Relaxed structures from a DFT study of these cases:
- the reaction ZrCl3* + F* + HCl(g) → ZrCl4* + HF(g) at a top Zr atom (originally bonded to already come out onto the surface, 6.4 Å from its site, and has 6 F) on fluorinated monoclinic ZrO2(-111), with 18.0 F per nm²
- the reaction ZrCl4* → Zr vacancy + ZrCl4(g) at a top Zr atom (originally bonded to already come out onto the surface, 6.4 Å from its site, and has 6 F) on fluorinated monoclinic ZrO2(-111), with 18.0 F per nm²
- the reaction Zr* + 4 F* → Zr vacancy + ZrF4(g) at a top Zr atom (originally bonded to already come out onto the surface, 6.4 Å from its site, and has 6 F) on fluorinated monoclinic ZrO2(-111), with 18.0 F per nm²
- the reaction Zr* + 4 F* + 4 HCl(g) → Zr vacancy + ZrCl4(g) + 4 HF(g) at a top Zr atom (originally bonded to already come out onto the surface, 6.4 Å from its site, and has 6 F) on fluorinated monoclinic ZrO2(-111), with 18.0 F per nm²
- the reaction ZrCl3* + F* + SiCl4(g) → ZrCl4* + SiFCl3(g) at a top Zr atom (originally bonded to already come out onto the surface, 6.4 Å from its site, and has 6 F) on fluorinated monoclinic ZrO2(-111), with 18.0 F per nm²
- the reaction Zr* + 4 F* + 4 SiCl4(g) → Zr vacancy + ZrCl4(g) + 4 SiFCl3(g) at a top Zr atom (originally bonded to already come out onto the surface, 6.4 Å from its site, and has 6 F) on fluorinated monoclinic ZrO2(-111), with 18.0 F per nm²
- a top Zr atom (originally bonded to already come out onto the surface, 6.4 Å from its site, and has 6 F) carrying 3 Cl (the surface has 3 F fewer) on fluorinated monoclinic ZrO2(-111), with 18.0 F per nm²
- a top Zr atom (originally bonded to already come out onto the surface, 6.4 Å from its site, and has 6 F) carrying 4 Cl (the surface has 4 F fewer) on fluorinated monoclinic ZrO2(-111), with 18.0 F per nm²

They can include metastable forms and reference structures, such as a clean host or a free molecule. Learned potentials proposed many of the starting structures, and made any amorphous part.

A slab (Cl4F44O48Zr36), relaxed in r2SCAN+rVV10 with the first 48 atoms held:
132
Lattice="11.9703 0 0 -4.9808 11.1149 0 0 0 30" pbc="T T F"
F 9.416 1.998 6.005
F 3.769 5.708 6.004
F -1.879 9.416 6
F 6.556 1.361 6.582
F 0.907 5.067 6.582
F 7.224 8.771 6.582
F 2.499 2.951 6.812
F 8.819 6.657 6.812
F 3.168 10.36 6.813
F -0.054 2.424 6.918
F 6.268 6.127 6.92
F 0.618 9.832 6.919
F 1.662 0.015 7.116
F 7.983 3.722 7.116
F 2.332 7.427 7.116
F 10.669 0.321 7.457
F 5.018 4.027 7.457
F -0.633 7.733 7.457
Zr 9.733 2.516 7.792
Zr 4.082 6.221 7.793
Zr -1.568 9.925 7.79
O 4.276 0.652 7.855
O -1.375 4.358 7.854
O 4.945 8.062 7.856
Zr 6.382 0.217 8.083
Zr 0.73 3.923 8.081
Zr 7.05 7.628 8.082
Zr 3.832 2.529 8.253
Zr -1.818 6.235 8.253
Zr 4.502 9.94 8.254
F 8.421 0.907 8.529
F 2.77 4.612 8.528
F -2.88 8.319 8.529
Zr 0.496 0.382 8.725
Zr 6.815 4.087 8.724
Zr 1.165 7.793 8.724
F 1.828 2.098 8.913
F 8.149 5.802 8.914
F 2.499 9.507 8.915
O 5.924 2.207 8.965
O 0.273 5.912 8.964
O 6.593 9.617 8.966
O -0.662 2.122 9.224
O 5.658 5.827 9.225
O 0.008 9.533 9.225
O 8.57 3.279 9.473
O 2.92 6.984 9.473
O -2.73 10.69 9.473
O 3.839 2.977 10.204
O -1.806 6.606 10.218
O 4.527 10.397 10.189
O 6.626 0.265 10.51
O 7.349 7.658 10.514
O 0.998 3.925 10.55
O 0.227 0.265 10.818
O 6.534 4.012 10.838
O 0.899 7.708 10.839
Zr -0.068 5.703 11.143
Zr 6.227 9.427 11.138
Zr 5.497 2.048 11.175
O 4.916 7.88 11.242
O 4.214 0.45 11.291
Zr -0.317 2.302 11.336
Zr 6.051 6.075 11.319
Zr 0.373 9.79 11.347
O 9.666 1.753 11.521
Zr 8.581 3.59 11.549
O -1.353 4.119 11.489
O 4.098 5.452 11.546
Zr 2.962 7.254 11.505
Zr -2.701 10.933 11.544
O -1.577 9.14 11.596
Zr 8.4 0.198 11.69
Zr 2.798 3.87 11.8
Zr -2.877 7.543 11.779
O 2.448 9.378 12.001
O 1.748 1.906 12.063
O 8.092 5.634 12.069
O 7.271 2.001 12.365
O 1.728 5.694 12.369
O -3.989 9.363 12.417
O 4.387 2.841 12.741
O -1.107 6.65 12.666
O 5.155 10.322 12.676
O -0.409 1.558 13.392
O 6.157 6.581 13.36
O 0.524 10.261 13.416
O 8.707 3.771 13.621
O 3.34 7.624 13.572
O -2.388 11.105 13.713
O 8.172 0.182 13.914
O 2.242 3.632 13.906
O -3.16 7.328 13.921
F 6.234 3.969 13.986
F 0.947 7.616 14.03
Zr 1.449 1.71 14.148
Zr 2.288 9.383 14.099
F 0.066 5.026 14.258
Zr 7.788 5.492 14.307
O 4.077 5.4 14.449
Zr 10.327 0.143 14.463
Zr 7.725 2.255 14.586
Zr -1.048 6.863 14.636
F 5.673 1.527 14.714
Zr 2.014 5.696 14.733
F 6.388 8.852 14.658
Zr -3.399 9.253 14.75
Zr 4.305 3.462 14.806
Zr 4.924 7.266 14.817
O -1.322 8.829 14.902
F -4.561 11.017 14.987
O 9.599 1.858 15.226
Zr -0.626 10.8 15.187
F 4.113 9.325 15.253
F 3.252 1.728 15.408
F -2.399 5.63 15.521
F 7.72 3.944 15.829
F 6.438 6.237 15.822
F 1.197 9.692 15.771
F 3.107 7.078 16.001
F 0.465 6.491 16.07
F 2.571 4.44 16.186
F -2.479 10.536 16.166
Cl 0.398 2.441 16.435
F 8.238 8.276 16.358
F 5.203 3.491 16.478
F 5.49 11.008 16.515
F 4.791 0.258 16.934
Cl 7.569 1.298 17.137
Zr 9.989 1.85 17.365
Cl 9.847 4.029 18.179
Cl 10.433 0.749 19.373

A slab (Cl4F44O48Zr36), relaxed in r2SCAN+rVV10 with the first 48 atoms held:
132
Lattice="11.9703 0 0 -4.9808 11.1149 0 0 0 30" pbc="T T F"
F 9.416 1.998 6.005
F 3.769 5.708 6.004
F -1.879 9.416 6
F 6.556 1.361 6.582
F 0.907 5.067 6.582
F 7.224 8.771 6.582
F 2.499 2.951 6.812
F 8.819 6.657 6.812
F 3.168 10.36 6.813
F -0.054 2.424 6.918
F 6.268 6.127 6.92
F 0.618 9.832 6.919
F 1.662 0.015 7.116
F 7.983 3.722 7.116
F 2.332 7.427 7.116
F 10.669 0.321 7.457
F 5.018 4.027 7.457
F -0.633 7.733 7.457
Zr 9.733 2.516 7.792
Zr 4.082 6.221 7.793
Zr -1.568 9.925 7.79
O 4.276 0.652 7.855
O -1.375 4.358 7.854
O 4.945 8.062 7.856
Zr 6.382 0.217 8.083
Zr 0.73 3.923 8.081
Zr 7.05 7.628 8.082
Zr 3.832 2.529 8.253
Zr -1.818 6.235 8.253
Zr 4.502 9.94 8.254
F 8.421 0.907 8.529
F 2.77 4.612 8.528
F -2.88 8.319 8.529
Zr 0.496 0.382 8.725
Zr 6.815 4.087 8.724
Zr 1.165 7.793 8.724
F 1.828 2.098 8.913
F 8.149 5.802 8.914
F 2.499 9.507 8.915
O 5.924 2.207 8.965
O 0.273 5.912 8.964
O 6.593 9.617 8.966
O -0.662 2.122 9.224
O 5.658 5.827 9.225
O 0.008 9.533 9.225
O 8.57 3.279 9.473
O 2.92 6.984 9.473
O -2.73 10.69 9.473
O 3.832 2.969 10.224
O -1.787 6.649 10.193
O 4.528 10.409 10.185
O 6.641 0.265 10.504
O 1.011 3.929 10.535
O 7.339 7.653 10.494
O 0.216 0.297 10.83
O 6.548 3.999 10.842
O 0.893 7.694 10.847
Zr -0.057 5.722 11.145
Zr 6.222 9.422 11.118
Zr 5.516 2.047 11.154
O 4.92 7.871 11.217
O 4.23 0.473 11.301
Zr -0.264 2.352 11.291
Zr 6.03 6.07 11.319
Zr 0.374 9.791 11.336
O -1.378 4.15 11.379
Zr 8.619 3.567 11.536
Zr 2.965 7.231 11.549
O 9.718 1.747 11.613
O 4.081 5.429 11.572
O -1.579 9.161 11.589
Zr -2.707 10.994 11.567
Zr 8.414 0.158 11.709
Zr -2.861 7.585 11.708
Zr 2.787 3.841 11.856
O 8.11 5.623 12.021
O 2.417 9.358 12.004
O 1.735 1.907 12.1
O 7.296 1.965 12.367
O 1.702 5.642 12.379
O -4.001 9.377 12.356
O -1.172 6.625 12.656
O 5.137 10.323 12.662
O 4.502 2.909 12.774
F -0.301 2.461 13.398
O 6.065 6.393 13.375
O 0.463 10.177 13.414
O 3.467 7.683 13.546
O 8.699 3.738 13.695
O -2.347 11.089 13.681
O -3.22 7.408 13.837
O 8.079 0.044 13.928
F 0.839 7.551 13.939
O 2.316 3.62 14.04
F 0.14 0.031 14.141
Zr 7.779 5.567 14.139
Zr 2.169 9.203 14.131
F -0.079 5.032 14.329
Zr 1.435 1.752 14.413
F 6.41 3.841 14.425
Zr 7.85 2.098 14.502
F 6.234 8.811 14.533
Zr -1.181 6.926 14.624
Zr -3.542 9.359 14.625
Zr 5.101 10.776 14.628
F 5.783 1.432 14.828
Zr 4.388 3.416 14.825
O 3.945 5.35 14.844
Zr 1.811 5.588 14.945
O -1.48 8.892 14.984
O 9.74 1.556 15.118
Zr 4.853 7.141 15.071
Zr -0.697 10.776 15.131
F 3.336 1.717 15.403
F 3.888 9.323 15.447
F 9.423 5.662 15.475
F 6.637 6.055 15.748
F 2.627 7.29 15.793
F 1.13 9.741 15.784
O 0.404 2.125 15.974
F -2.957 10.845 15.95
F 0.219 6.658 16.084
F 8.114 8.366 16.223
F 1.963 4.539 16.503
F 4.978 3.39 16.629
Cl 7.965 2.793 16.908
F 4.987 7.515 16.919
Cl 6.03 10.624 16.915
F 4.47 0.027 16.974
Zr 10.674 2.231 17.006
Cl -0.997 4.46 17.624
Cl 10.578 1.573 19.26

A slab (Cl4F44O48Zr36), relaxed in r2SCAN+rVV10 with the first 48 atoms held:
132
Lattice="11.9703 0 0 -4.9808 11.1149 0 0 0 30" pbc="T T F"
F 9.416 1.998 6.005
F 3.769 5.708 6.004
F -1.879 9.416 6
F 6.556 1.361 6.582
F 0.907 5.067 6.582
F 7.224 8.771 6.582
F 2.499 2.951 6.812
F 8.819 6.657 6.812
F 3.168 10.36 6.813
F -0.054 2.424 6.918
F 6.268 6.127 6.92
F 0.618 9.832 6.919
F 1.662 0.015 7.116
F 7.983 3.722 7.116
F 2.332 7.427 7.116
F 10.669 0.321 7.457
F 5.018 4.027 7.457
F -0.633 7.733 7.457
Zr 9.733 2.516 7.792
Zr 4.082 6.221 7.793
Zr -1.568 9.925 7.79
O 4.276 0.652 7.855
O -1.375 4.358 7.854
O 4.945 8.062 7.856
Zr 6.382 0.217 8.083
Zr 0.73 3.923 8.081
Zr 7.05 7.628 8.082
Zr 3.832 2.529 8.253
Zr -1.818 6.235 8.253
Zr 4.502 9.94 8.254
F 8.421 0.907 8.529
F 2.77 4.612 8.528
F -2.88 8.319 8.529
Zr 0.496 0.382 8.725
Zr 6.815 4.087 8.724
Zr 1.165 7.793 8.724
F 1.828 2.098 8.913
F 8.149 5.802 8.914
F 2.499 9.507 8.915
O 5.924 2.207 8.965
O 0.273 5.912 8.964
O 6.593 9.617 8.966
O -0.662 2.122 9.224
O 5.658 5.827 9.225
O 0.008 9.533 9.225
O 8.57 3.279 9.473
O 2.92 6.984 9.473
O -2.73 10.69 9.473
O 3.833 2.978 10.209
O -1.796 6.633 10.2
O 4.521 10.389 10.191
O 6.626 0.249 10.515
O 0.997 3.907 10.54
O 7.348 7.66 10.51
O 0.246 0.289 10.811
O 6.532 4.004 10.844
O 0.901 7.718 10.84
Zr -0.062 5.7 11.138
Zr 6.207 9.43 11.126
Zr 5.508 2.049 11.168
O 4.926 7.871 11.248
O 4.218 0.456 11.317
Zr -0.324 2.302 11.339
Zr 0.403 9.772 11.339
Zr 6.055 6.075 11.362
O 9.667 1.745 11.512
Zr 8.584 3.576 11.54
O -1.352 4.118 11.472
Zr 2.969 7.254 11.539
Zr -2.691 10.959 11.514
O 4.105 5.433 11.615
O -1.576 9.164 11.617
Zr 8.402 0.181 11.73
Zr -2.872 7.544 11.726
Zr 2.785 3.876 11.801
O 8.123 5.628 12.035
O 2.487 9.351 12.042
O 1.756 1.933 12.119
O 1.703 5.682 12.33
O 7.264 1.98 12.364
O -3.984 9.406 12.369
O -1.149 6.637 12.635
O 4.38 2.832 12.745
O 5.197 10.366 12.662
O -0.401 1.579 13.419
O 6.159 6.507 13.389
O 0.575 10.25 13.374
O 8.728 3.724 13.599
O 3.379 7.554 13.583
O -2.416 11.112 13.802
O 8.19 0.172 13.919
O -3.192 7.371 13.894
F 0.854 7.681 13.898
O 2.296 3.704 14.01
F 6.224 3.971 13.958
Zr 1.415 1.803 14.201
Zr 2.315 9.289 14.178
F 0.055 5.125 14.298
Zr 7.801 5.478 14.254
Zr 10.338 0.115 14.5
Zr 7.772 2.227 14.581
Zr -1.118 6.953 14.6
F 6.415 8.912 14.562
Zr -3.441 9.305 14.56
F 5.703 1.52 14.742
Zr 4.337 3.51 14.765
Zr 1.947 5.858 14.818
O -1.405 8.962 14.847
O 4.035 5.469 14.882
Zr 4.981 7.308 15.023
Zr -0.589 10.877 14.983
F -4.495 11.087 15.089
F 4.183 9.418 15.169
O 9.625 1.836 15.257
F 3.293 1.735 15.384
F -2.4 5.644 15.464
F 7.689 3.902 15.8
F 6.749 6.314 15.781
F 2.561 7.643 15.78
F 1.189 9.977 15.765
F 0.247 6.735 16.066
F 2.066 4.864 16.428
F -3.653 8.846 16.387
Cl 0.412 2.479 16.478
F 5.077 3.359 16.508
F 5.517 11.01 16.555
F -1.09 10.789 16.809
F 4.937 7.558 16.893
Cl 7.558 1.282 17.158
Zr 9.982 1.83 17.407
Cl 9.819 4.031 18.144
Cl 10.437 0.778 19.429

A slab (Cl4F44O48Zr36), relaxed in r2SCAN+rVV10 with the first 48 atoms held:
132
Lattice="11.9703 0 0 -4.9808 11.1149 0 0 0 30" pbc="T T F"
F 9.416 1.998 6.005
F 3.769 5.708 6.004
F -1.879 9.416 6
F 6.556 1.361 6.582
F 0.907 5.067 6.582
F 7.224 8.771 6.582
F 2.499 2.951 6.812
F 8.819 6.657 6.812
F 3.168 10.36 6.813
F -0.054 2.424 6.918
F 6.268 6.127 6.92
F 0.618 9.832 6.919
F 1.662 0.015 7.116
F 7.983 3.722 7.116
F 2.332 7.427 7.116
F 10.669 0.321 7.457
F 5.018 4.027 7.457
F -0.633 7.733 7.457
Zr 9.733 2.516 7.792
Zr 4.082 6.221 7.793
Zr -1.568 9.925 7.79
O 4.276 0.652 7.855
O -1.375 4.358 7.854
O 4.945 8.062 7.856
Zr 6.382 0.217 8.083
Zr 0.73 3.923 8.081
Zr 7.05 7.628 8.082
Zr 3.832 2.529 8.253
Zr -1.818 6.235 8.253
Zr 4.502 9.94 8.254
F 8.421 0.907 8.529
F 2.77 4.612 8.528
F -2.88 8.319 8.529
Zr 0.496 0.382 8.725
Zr 6.815 4.087 8.724
Zr 1.165 7.793 8.724
F 1.828 2.098 8.913
F 8.149 5.802 8.914
F 2.499 9.507 8.915
O 5.924 2.207 8.965
O 0.273 5.912 8.964
O 6.593 9.617 8.966
O -0.662 2.122 9.224
O 5.658 5.827 9.225
O 0.008 9.533 9.225
O 8.57 3.279 9.473
O 2.92 6.984 9.473
O -2.73 10.69 9.473
O 3.841 2.983 10.201
O -1.806 6.624 10.204
O 4.522 10.385 10.192
O 6.635 0.24 10.522
O 0.997 3.93 10.539
O 7.344 7.657 10.517
O 0.247 0.286 10.821
O 6.529 4.007 10.845
O 0.905 7.718 10.838
Zr -0.093 5.706 11.121
Zr 6.238 9.436 11.133
Zr 5.518 2.034 11.163
O 4.224 0.454 11.294
Zr -0.326 2.306 11.342
O 4.932 7.88 11.26
Zr 6.057 6.077 11.375
Zr 0.387 9.78 11.373
O 9.665 1.748 11.523
Zr 8.575 3.584 11.543
O -1.363 4.122 11.458
Zr 2.989 7.28 11.491
O 4.102 5.437 11.609
O -1.571 9.154 11.599
Zr -2.69 10.941 11.551
Zr 8.407 0.179 11.722
Zr 2.803 3.859 11.766
Zr -2.889 7.564 11.768
O 1.755 1.962 12.1
O 8.099 5.637 12.054
O 2.489 9.341 12.059
O 1.726 5.701 12.33
O 7.269 1.982 12.358
O -3.979 9.378 12.397
O -1.151 6.654 12.625
O 4.376 2.836 12.723
O 5.192 10.352 12.656
O -0.389 1.573 13.395
O 6.107 6.486 13.424
O 0.556 10.262 13.423
O 8.709 3.739 13.602
O 3.329 7.438 13.572
O 2.589 0.015 13.712
O 8.18 0.163 13.922
O -3.17 7.338 13.914
F 0.849 7.669 13.861
O 2.322 3.733 14.029
F 6.218 3.972 13.953
F 0.064 5.047 14.098
Zr 1.454 1.741 14.162
Zr 2.296 9.293 14.171
Zr 7.788 5.483 14.279
Zr 10.34 0.12 14.469
Zr 2.004 5.891 14.48
Zr 7.761 2.217 14.573
Zr -1.093 6.854 14.59
F 6.449 8.845 14.635
F 5.699 1.532 14.691
Zr 4.364 3.453 14.759
Zr -3.402 9.26 14.781
O -1.32 8.824 14.896
F -4.539 11.06 15.01
O 3.916 5.414 15.077
Zr 4.947 7.272 15.09
F 4.192 9.377 15.099
O 9.638 1.847 15.226
Zr -0.615 10.808 15.175
F 3.287 1.757 15.375
F -2.386 5.591 15.489
F 2.623 7.559 15.747
F 7.692 3.867 15.808
F 6.609 6.149 15.812
F 1.169 9.741 15.784
F 0.48 6.396 15.936
F -2.461 10.556 16.166
Cl 0.458 2.57 16.412
F -3.676 8.277 16.383
F 5.093 3.359 16.509
F 5.524 11.011 16.523
F 4.788 0.31 16.91
F 5.002 7.675 16.932
Cl 7.612 1.246 17.155
Zr 10.007 1.845 17.366
Cl 9.831 4.033 18.149
Cl 10.569 0.796 19.366

A slab (Cl4F44O48Zr36), relaxed in r2SCAN+rVV10 with the first 48 atoms held:
132
Lattice="11.9703 0 0 -4.9808 11.1149 0 0 0 30" pbc="T T F"
F 9.416 1.998 6.005
F 3.769 5.708 6.004
F -1.879 9.416 6
F 6.556 1.361 6.582
F 0.907 5.067 6.582
F 7.224 8.771 6.582
F 2.499 2.951 6.812
F 8.819 6.657 6.812
F 3.168 10.36 6.813
F -0.054 2.424 6.918
F 6.268 6.127 6.92
F 0.618 9.832 6.919
F 1.662 0.015 7.116
F 7.983 3.722 7.116
F 2.332 7.427 7.116
F 10.669 0.321 7.457
F 5.018 4.027 7.457
F -0.633 7.733 7.457
Zr 9.733 2.516 7.792
Zr 4.082 6.221 7.793
Zr -1.568 9.925 7.79
O 4.276 0.652 7.855
O -1.375 4.358 7.854
O 4.945 8.062 7.856
Zr 6.382 0.217 8.083
Zr 0.73 3.923 8.081
Zr 7.05 7.628 8.082
Zr 3.832 2.529 8.253
Zr -1.818 6.235 8.253
Zr 4.502 9.94 8.254
F 8.421 0.907 8.529
F 2.77 4.612 8.528
F -2.88 8.319 8.529
Zr 0.496 0.382 8.725
Zr 6.815 4.087 8.724
Zr 1.165 7.793 8.724
F 1.828 2.098 8.913
F 8.149 5.802 8.914
F 2.499 9.507 8.915
O 5.924 2.207 8.965
O 0.273 5.912 8.964
O 6.593 9.617 8.966
O -0.662 2.122 9.224
O 5.658 5.827 9.225
O 0.008 9.533 9.225
O 8.57 3.279 9.473
O 2.92 6.984 9.473
O -2.73 10.69 9.473
O 3.831 2.946 10.203
O -1.827 6.638 10.208
O 4.53 10.388 10.206
O 6.662 0.238 10.52
O 0.967 3.881 10.5
O 7.362 7.639 10.568
O 0.24 0.301 10.834
O 6.561 4.001 10.813
O 0.873 7.723 10.832
Zr 5.556 2.011 11.095
Zr -0.086 5.718 11.131
Zr 6.224 9.424 11.146
O 4.245 0.471 11.319
Zr -0.277 2.343 11.291
Zr 6.029 6.061 11.342
O 4.945 7.862 11.259
O -1.4 4.136 11.405
Zr 0.391 9.771 11.369
Zr 8.613 3.528 11.489
O 4.097 5.43 11.55
Zr 2.949 7.232 11.538
O 9.725 1.736 11.575
O -1.589 9.148 11.587
Zr -2.681 10.969 11.552
Zr 8.433 0.145 11.776
Zr 2.763 3.904 11.799
Zr -2.858 7.571 11.798
O 2.458 9.32 12.021
O 1.749 1.902 12.147
O 8.077 5.554 12.141
O 1.695 5.668 12.146
O 7.328 1.984 12.333
O -3.977 9.409 12.409
O 4.573 2.998 12.641
O -1.18 6.605 12.687
O 5.19 10.343 12.697
F -0.282 2.519 13.403
O 5.957 6.286 13.447
O 0.473 10.11 13.41
O 3.467 7.566 13.576
O 2.687 0.018 13.701
F 8.837 3.658 13.722
O 2.481 3.705 13.935
O -3.258 7.419 13.937
F 0.824 7.571 14.043
O 3.113 11.101 13.955
Zr 2.178 9.155 14.139
Zr 7.715 5.516 14.223
Zr 1.463 1.725 14.269
F 0.136 5.077 14.296
O 0.203 0.111 14.48
Zr 4.6 3.252 14.571
O 6.568 3.815 14.645
F 6.231 8.789 14.573
Zr -3.51 9.453 14.631
O 5.625 1.403 14.728
Zr 7.571 1.969 14.653
Zr -1.103 6.903 14.663
Zr 5.226 10.754 14.693
F 9.744 1.6 14.884
O -1.468 8.858 15.012
Zr 4.745 6.991 15.077
Zr -0.626 10.829 15.22
O 4.051 5.105 15.336
F -2.477 5.527 15.422
F 3.919 9.213 15.408
F 3.281 1.857 15.472
Zr 1.822 5.095 15.541
F 0.913 3.005 15.757
F 6.699 6.255 15.799
F 1.153 9.706 15.809
F 2.631 7.029 15.865
F -2.703 10.783 16.047
F 0.161 6.382 16.25
F 7.876 8.644 16.418
F 7.737 1.879 16.535
F 5.187 7.73 16.949
F 4.623 0.164 17.038
Cl 5.702 10.778 17.166
F 2.114 4.598 17.318
Zr 6.718 8.523 18.321
Cl 7.658 6.413 18.721
Cl -3.631 9.907 19.272
Cl 5.058 8.63 19.949

A slab (Cl4F44O48Zr36), relaxed in r2SCAN+rVV10 with the first 48 atoms held:
132
Lattice="11.9703 0 0 -4.9808 11.1149 0 0 0 30" pbc="T T F"
F 9.416 1.998 6.005
F 3.769 5.708 6.004
F -1.879 9.416 6
F 6.556 1.361 6.582
F 0.907 5.067 6.582
F 7.224 8.771 6.582
F 2.499 2.951 6.812
F 8.819 6.657 6.812
F 3.168 10.36 6.813
F -0.054 2.424 6.918
F 6.268 6.127 6.92
F 0.618 9.832 6.919
F 1.662 0.015 7.116
F 7.983 3.722 7.116
F 2.332 7.427 7.116
F 10.669 0.321 7.457
F 5.018 4.027 7.457
F -0.633 7.733 7.457
Zr 9.733 2.516 7.792
Zr 4.082 6.221 7.793
Zr -1.568 9.925 7.79
O 4.276 0.652 7.855
O -1.375 4.358 7.854
O 4.945 8.062 7.856
Zr 6.382 0.217 8.083
Zr 0.73 3.923 8.081
Zr 7.05 7.628 8.082
Zr 3.832 2.529 8.253
Zr -1.818 6.235 8.253
Zr 4.502 9.94 8.254
F 8.421 0.907 8.529
F 2.77 4.612 8.528
F -2.88 8.319 8.529
Zr 0.496 0.382 8.725
Zr 6.815 4.087 8.724
Zr 1.165 7.793 8.724
F 1.828 2.098 8.913
F 8.149 5.802 8.914
F 2.499 9.507 8.915
O 5.924 2.207 8.965
O 0.273 5.912 8.964
O 6.593 9.617 8.966
O -0.662 2.122 9.224
O 5.658 5.827 9.225
O 0.008 9.533 9.225
O 8.57 3.279 9.473
O 2.92 6.984 9.473
O -2.73 10.69 9.473
O 3.846 2.962 10.202
O -1.821 6.665 10.202
O 4.534 10.374 10.214
O 6.667 0.254 10.533
O 0.982 3.873 10.501
O 7.36 7.655 10.579
O 0.244 0.306 10.824
O 6.553 3.993 10.826
O 0.867 7.722 10.822
Zr 5.568 2.014 11.109
Zr -0.086 5.723 11.131
Zr 6.192 9.434 11.175
O 4.235 0.459 11.278
Zr -0.288 2.349 11.274
O -1.404 4.154 11.329
O 4.943 7.848 11.251
Zr 0.401 9.765 11.338
Zr 6.051 6.063 11.385
O 9.732 1.756 11.528
Zr 8.607 3.562 11.489
Zr 2.956 7.227 11.539
Zr -2.673 10.972 11.517
O 4.132 5.398 11.643
O -1.586 9.161 11.626
Zr 8.46 0.163 11.789
Zr 2.763 3.887 11.794
Zr -2.87 7.554 11.791
O 2.458 9.302 11.992
O 8.081 5.584 12.137
O 1.703 5.669 12.13
O 1.761 1.868 12.16
O 7.355 1.996 12.379
O -3.979 9.441 12.408
O 4.456 2.798 12.666
O -1.186 6.606 12.682
O 5.224 10.361 12.758
F -0.176 2.747 13.349
O 0.515 10.22 13.361
O 6.046 6.436 13.481
F 8.941 3.765 13.626
O 3.492 7.587 13.566
O 2.644 0.024 13.867
O 2.5 3.762 13.947
O -3.265 7.437 13.94
O 3.088 11.094 13.85
F 0.808 7.684 13.96
O 6.473 3.874 14.135
Zr 2.233 9.195 14.112
F 9.873 1.703 14.324
Zr 1.439 1.817 14.27
F 0.177 5.178 14.309
Zr 7.754 5.461 14.315
Zr -3.534 9.45 14.531
O 0.223 0.207 14.65
Zr 7.69 2.061 14.637
Zr 4.614 3.311 14.552
Zr -1.09 6.999 14.644
F 6.29 8.859 14.669
Zr 5.155 10.887 14.809
O -1.498 8.971 14.926
O 5.742 1.53 15.004
Zr 4.807 7.045 15.047
Zr -0.525 10.915 15.053
O 4.085 5.157 15.324
F -2.397 5.625 15.436
F 3.922 9.246 15.392
F 3.277 1.834 15.453
Zr 1.851 5.183 15.536
F 0.923 3.082 15.771
F 2.638 7.1 15.831
F 1.165 9.815 15.774
F 8.088 3.503 15.949
F 6.698 6.16 15.876
F 8.548 0.798 16.073
F 0.189 6.525 16.224
F 5.695 10.488 16.747
F 5.171 7.795 16.929
Cl -3.73 8.934 16.949
F -1.062 10.852 16.876
F 2.113 4.696 17.321
Zr 5.893 9.176 18.453
Cl 3.687 9.48 19.139
Cl 6.649 7.312 19.646
Cl 6.987 10.911 19.575
